Relaxed surfaces of AgCuZnGeS4 (I-4)

Miller indices refer to the conventional cell with roughly a = 5.6 Å, c = 10.3 Å. A slab's termination, or an adsorbate's site, needn't be the most stable one. Unless it was free, the lattice is the bulk crystal's, which may come from another functional.

A (101) slab (3 Ag, 3 Cu, 3 Ge, 12 S and 3 Zn atoms), relaxed in r2SCAN with the first 10 atoms held:
24
Lattice="5.5571 0 0 -2.7785 5.8627 0 0 0 28.402" pbc="T T F"
S 1.246 5.126 11.415
Ag 2.779 3.229 12.093
S 1.282 1.315 12.803
Cu 0 5.502 13.317
S -1.246 3.708 14.05
Ge 0 1.912 14.54
S 4.275 0.133 14.998
Zn 2.779 4.185 15.763
S 1.246 2.493 16.309
Ag 2.779 0.595 16.987
S 0.975 3.804 7.713
Ag 2.744 5.314 7.907
Cu 2.494 2.619 8.873
S 1.61 0.541 9.159
Ge 0.05 4.538 9.621
S -1.256 2.774 10.118
Zn 0.012 0.943 10.92
S -1.52 4.546 17.646
Cu 0.071 2.975 18.262
S 4.39 1.119 18.855
Ge 2.805 5.136 19.472
Zn 2.466 1.454 20.044
S 1.424 3.481 20.006
S -1.413 5.665 21.088

A (110) slab (6 Ag, 6 Cu, 6 Ge, 24 S and 6 Zn atoms), relaxed in r2SCAN:
48
Lattice="7.8589 0 0 0 10.325 0 0 0 26.1884" pbc="T T F"
S 3.881 9.249 7.098
S 0.154 4.103 7.151
Cu 2.686 7.717 7.938
Zn 1.258 2.551 8.108
S 6.261 6.742 8.901
S 5.574 1.459 9.001
Ge 3.976 10.226 9.014
Ge 7.821 5.228 9.064
S 1.946 6.305 9.331
Ag 7.53 0.128 9.502
S 2.03 1.073 9.458
Ag 4.344 5.471 9.576
S 7.803 3.809 10.854
S 4.04 8.979 10.916
Cu 5.886 7.568 11.007
Zn 5.854 2.471 11.089
Cu 1.875 2.604 11.191
Zn 2.065 7.751 11.156
S 3.871 3.742 11.298
S 7.847 8.832 11.362
S 1.777 1.299 13.075
S 6.087 1.295 13.132
Ag 0.012 5.1 13.064
Ge 3.925 5.09 13.094
S 2.153 6.462 13.114
S 5.701 6.457 13.056
Ge 0.004 10.253 13.094
Ag 3.917 10.263 13.124
S 3.941 3.669 14.827
S 0.059 8.905 14.89
Zn 1.864 2.589 15.032
Cu 2.054 7.766 14.997
Zn 5.934 7.633 15.099
Cu 5.903 2.406 15.181
S 7.749 3.816 15.273
S 3.985 8.971 15.334
Ag 7.444 0.308 16.612
Ag 4.258 5.29 16.687
S 1.899 6.235 16.73
S 1.984 1.143 16.857
Ge 3.967 0.065 17.124
Ge 7.813 5.064 17.174
S 6.214 6.621 17.187
S 5.527 1.579 17.287
Zn 2.671 7.713 18.081
Cu 1.243 2.554 18.25
S 3.775 9.265 19.038
S 0.049 4.087 19.09

A (101) slab (6 Ag, 6 Cu, 6 Ge, 24 S and 6 Zn atoms), relaxed in r2SCAN with the first 20 atoms held:
48
Lattice="6.4878 0 0 -1.7279 10.0433 0 0 0 29.0801" pbc="T T F"
S -0.009 1.7 11.415
S 2.371 6.722 11.415
Ag 4.108 1.128 12.093
Ag 0 6.15 12.093
S 3.019 3.3 12.803
S -1.089 8.322 12.803
Cu 0.864 2.665 13.317
Cu 3.244 7.687 13.317
S -0.223 4.56 14.05
S 2.157 9.581 14.05
Ge 4.108 4.203 14.54
Ge 0 9.224 14.54
S 0.67 1.102 14.998
S 3.05 6.123 14.998
Zn 4.972 0.718 15.763
Zn 0.864 5.74 15.763
S 4.099 2.828 16.309
S -0.009 7.85 16.309
Ag 1.728 2.256 16.987
Ag 4.108 7.278 16.987
S 5.292 2.491 7.822
S 1.392 7.093 7.849
Ag 5.978 0.268 7.964
Cu 3.47 1.788 8.987
S 2.073 3.54 9.029
Cu -0.442 6.637 8.966
S 4.557 8.327 9.172
Ge 2.318 7.991 9.542
Ge -0.023 3.093 9.605
S 1.317 9.978 10.124
S 5.364 4.954 10.216
Zn 3.12 4.617 10.764
Zn -0.882 9.653 10.806
S 0.566 4.393 17.669
S 3.072 9.495 17.779
Cu 0.951 8.741 18.194
Cu 4.936 3.706 18.255
S 1.583 0.607 18.934
S 3.758 5.616 18.902
Ge 5.885 0.457 19.465
Ge 1.597 5.188 19.457
S 0.511 7.14 19.868
Zn 2.68 2.241 20.063
S 4.949 2.354 20.113
Zn 4.715 7.228 20.108
Ag 2.068 8.413 21.048
S 1.612 3.877 21.18
S 4.29 9.129 21.295

A (213) slab (6 Ag, 6 Cu, 6 Ge, 24 S and 6 Zn atoms), relaxed in r2SCAN with the first 18 atoms held:
48
Lattice="6.4878 0 0 2.3799 12.196 0 0 0 26.2065" pbc="T T F"
Zn 7.352 8.694 10.947
S 0.639 0.671 11.23
Ag 4.108 10.593 11.451
S 3.884 2.325 11.867
Cu 4.972 0.296 11.955
S 7.158 4.138 12.107
Ge 1.728 2.195 12.458
S 4.099 6.245 12.615
Zn 4.972 4.094 12.962
S 7.127 8.267 13.244
Ag 1.728 5.993 13.466
S 3.884 9.922 13.881
Cu 4.972 7.892 13.969
S 7.158 11.734 14.122
Ge 8.216 9.791 14.473
S 1.719 1.645 14.63
Zn 4.972 11.69 14.977
S 4.747 3.668 15.259
S 5.419 10.273 7.04
S 8.717 11.663 7.78
Ag 5.965 8.263 8.101
S 3.207 1.327 8.231
S 6.601 3.292 8.293
Cu 3.616 10.002 8.376
Ge 6.586 11.57 8.439
Zn 0.927 1.254 8.868
S 3.029 5.188 9.177
Ag 4.492 3.119 9.444
Cu 7.378 4.681 9.791
S 6.268 6.795 9.917
S 3.034 8.694 10.09
Ge 4.037 6.676 10.414
S 6.502 10.841 10.611
Ag 5.822 1.32 15.718
S 1.464 5.215 15.881
Cu 2.646 3.196 16.057
S 4.829 7.131 16.157
Zn 2.579 7.082 16.373
Ge 5.789 5.129 16.59
S 8.232 9.206 16.665
Ag 5.763 9.173 17.103
S 4.771 11.355 17.261
Cu 2.576 11.199 17.434
S 5.523 0.691 18.186
S 2.479 2.667 18.244
Zn 6.722 2.608 18.389
S 5.676 4.609 18.669
Ge 3.234 0.617 18.953

A (123) slab (6 Ag, 6 Cu, 6 Ge, 24 S and 6 Zn atoms), relaxed in r2SCAN with the first 18 atoms held:
48
Lattice="6.4878 0 0 -2.3799 12.196 0 0 0 26.2458" pbc="T T F"
S 2.786 3.888 10.986
Cu 2.592 11.9 11.23
S 5.845 1.806 11.59
Ge -0.652 10.001 11.733
S 0.437 11.934 12.045
Zn 2.592 8.102 12.237
S 3.679 10.181 12.312
Ag -0.652 6.203 12.741
S 0.406 8.488 13.001
Cu 2.592 4.304 13.244
S 3.465 6.406 13.605
Ge 5.836 2.405 13.748
S 0.437 4.337 14.06
Zn 2.592 0.506 14.252
S 3.679 2.585 14.327
Ag 3.456 10.803 14.756
S 0.406 0.891 15.016
Cu 0.212 8.904 15.259
Ge 4.283 0.833 7.216
S 1.97 4.773 7.538
Cu 0.828 2.92 7.82
S 5.102 2.878 7.923
S 1.966 1 8.008
Zn -1.556 11.441 8.764
S 2.709 11.61 8.958
Ag 1.801 9.385 9.128
S -0.683 9.426 9.548
Ge 1.764 5.33 9.607
Cu 4.979 7.331 9.84
S 2.768 7.338 10.019
Zn 4.926 3.446 10.136
S -0.383 5.515 10.294
Ag 1.741 1.57 10.503
S 1.068 11.017 15.617
Ge 3.44 6.92 15.783
S 4.55 8.905 16.072
S 1.224 7.036 16.212
Zn 0.12 4.873 16.362
Ag 3.105 3.237 16.782
S 4.421 5.438 17.048
Cu 0.237 1.53 17.359
Ge 1.105 11.846 17.739
Zn 4.13 10.313 17.828
S 0.991 3.528 17.923
S 4.541 1.548 17.992
Ag 1.402 8.467 18.057
S -1.007 11.999 18.479
S 2.215 10.405 19.097
